Relaxed point defects in CaGd3Tb4N8 (R-3m)

Each is one defect in a periodic cell, named by the atoms that it adds and removes. Nearby atoms may have rearranged, and its site needn't be the most stable one. Unless it was free, the lattice is the bulk crystal's, which may come from another functional.

One N vacancy (Ca7Gd21N55Tb28, net moment 143.1 μB), relaxed in r2SCAN:
111
Lattice="-8.7417 -3.0282 0 6.9933 -6.0564 0 12.2383 -11.1034 22.8854" pbc="T T T"
Ca 3.497 -6.057 0.018
Ca 6.856 -5.971 0.09
Ca 1.744 -3.191 0.091
Ca -5.101 -2.95 0.09
N -0.003 -8.094 1.538
N -5.258 -5.034 1.539
N 0.019 -2.013 1.538
N 3.502 -8.071 1.583
N 1.751 -5.053 1.583
N -1.747 -5.047 1.584
N 5.24 -5.045 1.582
Gd 0 -10.094 2.79
Gd -1.75 -7.061 2.835
Gd 1.746 -7.058 2.835
Gd 5.24 -7.073 2.835
Gd -3.491 -4.038 2.834
Gd -0.002 -4.042 2.835
Gd 3.505 -4.039 2.835
N -1.747 -9.078 4.392
N 1.754 -9.088 4.392
N 5.246 -9.084 4.39
N -3.496 -6.056 4.39
N 0 -6.057 4.39
N 3.498 -6.057 4.392
N 1.744 -3.031 4.391
Tb 1.746 -11.102 5.714
Tb 0.001 -8.078 5.714
Tb 3.497 -8.075 5.719
Tb 6.996 -8.074 5.714
Tb -1.748 -5.047 5.721
Tb 1.749 -5.047 5.72
Tb 5.245 -5.047 5.719
N 0 -10.094 7.198
N 3.497 -10.095 7.199
N 6.993 -10.094 7.198
N -1.747 -7.066 7.199
N 1.749 -7.066 7.198
N 5.246 -7.066 7.198
N 3.497 -4.038 7.198
Tb 3.497 -12.112 8.563
Tb -1.748 -9.085 8.562
Tb 1.749 -9.086 8.562
Tb 5.245 -9.084 8.563
Tb 8.742 -9.084 8.563
Tb 0 -6.057 8.563
Tb 3.497 -6.057 8.565
N 1.747 -11.104 10.016
N 5.246 -11.105 10.017
N 8.742 -11.104 10.017
N 0 -8.076 10.019
N 3.496 -8.074 10.017
N 6.993 -8.076 10.019
N 5.245 -5.048 10.019
Gd 5.245 -13.123 11.429
Gd 0 -10.093 11.429
Gd 3.497 -10.094 11.431
Gd 6.992 -10.093 11.428
Gd 10.492 -10.093 11.429
Gd 1.748 -7.068 11.429
Gd 5.247 -7.066 11.429
N 5.245 -15.141 12.881
N 3.497 -12.111 12.878
N 6.996 -12.108 12.885
N 10.484 -12.113 12.886
N 1.749 -9.086 12.879
N 5.243 -9.085 12.878
N 8.745 -9.09 12.885
Tb 6.989 -14.135 14.301
Tb 10.496 -14.128 14.292
Tb 1.742 -11.1 14.292
Tb 5.245 -11.111 14.292
Tb 8.742 -11.104 14.28
Tb 12.243 -11.106 14.301
Tb 6.993 -8.07 14.302
N 7.006 -16.147 15.691
N 5.235 -13.113 15.691
N 8.743 -13.127 15.713
N 12.236 -13.135 15.691
N 3.497 -10.094 15.724
N 6.989 -10.093 15.713
N 10.493 -10.09 15.713
Tb 12.243 -15.156 17.128
Tb 8.753 -15.129 17.128
Tb 3.481 -12.109 17.128
Tb 7.013 -12.106 17.132
Tb 10.475 -12.099 17.133
Tb 8.737 -9.105 17.132
Tb 5.244 -15.141 17.167
N 8.709 -17.125 18.53
N 6.978 -14.146 18.522
N 10.537 -14.122 18.529
N 13.983 -14.11 18.522
N 5.231 -11.149 18.53
N 8.742 -11.104 18.478
N 12.259 -11.11 18.521
Gd 7.133 -16.232 19.92
Gd 12.097 -13.203 19.92
Gd 5.246 -12.96 19.921
Gd 10.49 -16.15 20.108
Gd 14.01 -16.107 20.078
Gd 8.692 -13.123 20.078
Gd 10.515 -10.136 20.078
N 10.526 -18.215 21.303
N 8.684 -15.15 21.303
N 12.259 -15.087 21.302
N 15.722 -15.096 21.311
N 6.963 -12.146 21.311
N 10.534 -12.123 21.311
Ca 12.23 -17.21 22.883
Ca 8.702 -17.128 22.883
Ca 10.538 -14.113 22.883
